Orthorhombic Fe3Tl2B2 from first principles

This crystal was modelled from Fe3Al2B2 (Cmmm; itself a constructed crystal) by replacing Al by Tl.

How was it computed?
PBEsol: plane-wave DFT (VASP), gave the structure
MACE-MPA-0: machine-learned potential, relaxed for itself
r2SCAN: meta-GGA DFT (VASP), at the PBEsol geometry
SCAN+rVV10: meta-GGA DFT (VASP), at the PBEsol geometry

Computing times, on virtual CPUs of a shared AMD EPYC server
Method | k-points | One run
PBEsol (VASP) | 12×12×12 | not given
r2SCAN (VASP) | 12×12×12 | not given
SCAN+rVV10 (VASP) | 12×12×12 | not given
MACE-MPA-0 | n/a | under 1 s on 1 CPU
PBEsol+DMFT (w2dynamics) | 12×12×12 | 12 min on 8 CPUs
One run is the wall time to compute the 7-atom cell from scratch, at fixed geometry with those k-points, plus any analysis of its bands, orbitals and charges, which differs between methods. DMFT's k-points and times are for primitive cells, which can have fewer atoms, and one run covers its bands and all the iterations of its loop.

The cell's proportions changed by 25% as it relaxed. A machine-learned potential finds that this structure, once disturbed, distorts and gains at least 72 meV per atom. SCAN+rVV10 is the meta-GGA SCAN with nonlocal correlation for dispersion forces. The density of states is a broadened average over interpolated bands, and can be 20% or more from the value at the Fermi level itself. Bulk Fe3Tl2B2 was computed with parallel spins. At its relaxed geometry under PBEsol, one antiparallel start ends about 60 meV per magnetic atom higher, and no other order was tried.

What does the calculation predict?
Property | Method and value
Formation energy (eV/atom) | PBEsol gives 0.201, MACE-MPA-0 gives 0.235
Spin moment per atom (μB) | PBEsol gives 0.71, r2SCAN gives 0.84, SCAN+rVV10 gives 0.84
Volume per atom (Å³) | PBEsol gives 12.68, MACE-MPA-0 gives 13.23
Density of states at E_F (states/eV per atom) | PBEsol gives 0.63, r2SCAN gives 0.49, SCAN+rVV10 gives 0.46

It has no band gap in PBEsol, and the states at the Fermi level are mainly Fe d. r2SCAN-L in the program VASP has no result, as it failed a test of convergence. Dynamical mean-field theory (PBEsol+DMFT in w2dynamics; U = 6.6 eV and J = 0.82 eV on Fe d) describes the paramagnet at 600 K. Such results depend on U and J. The paramagnet is a bad metal, in which d electrons of Fe scatter too strongly to form quasiparticles, so it has no mass enhancement. It has unscreened d moments of up to 2.5 μB.

What is known of its stability?
At 0 K, MACE-MPA-0 finds it unstable against strain. In PBEsol it is unstable against its elements.

Where are the atoms?
The crystal is orthorhombic, Cmmm (No. 65), with a = 2.941 Å, b = 20.857 Å, c = 2.894 Å. Its sites are B 4j (0, 0.2726, 1/2); Tl 4j (0, 0.4030, 1/2); Fe 2a (0, 0, 0), 4i (0, 0.1994, 0).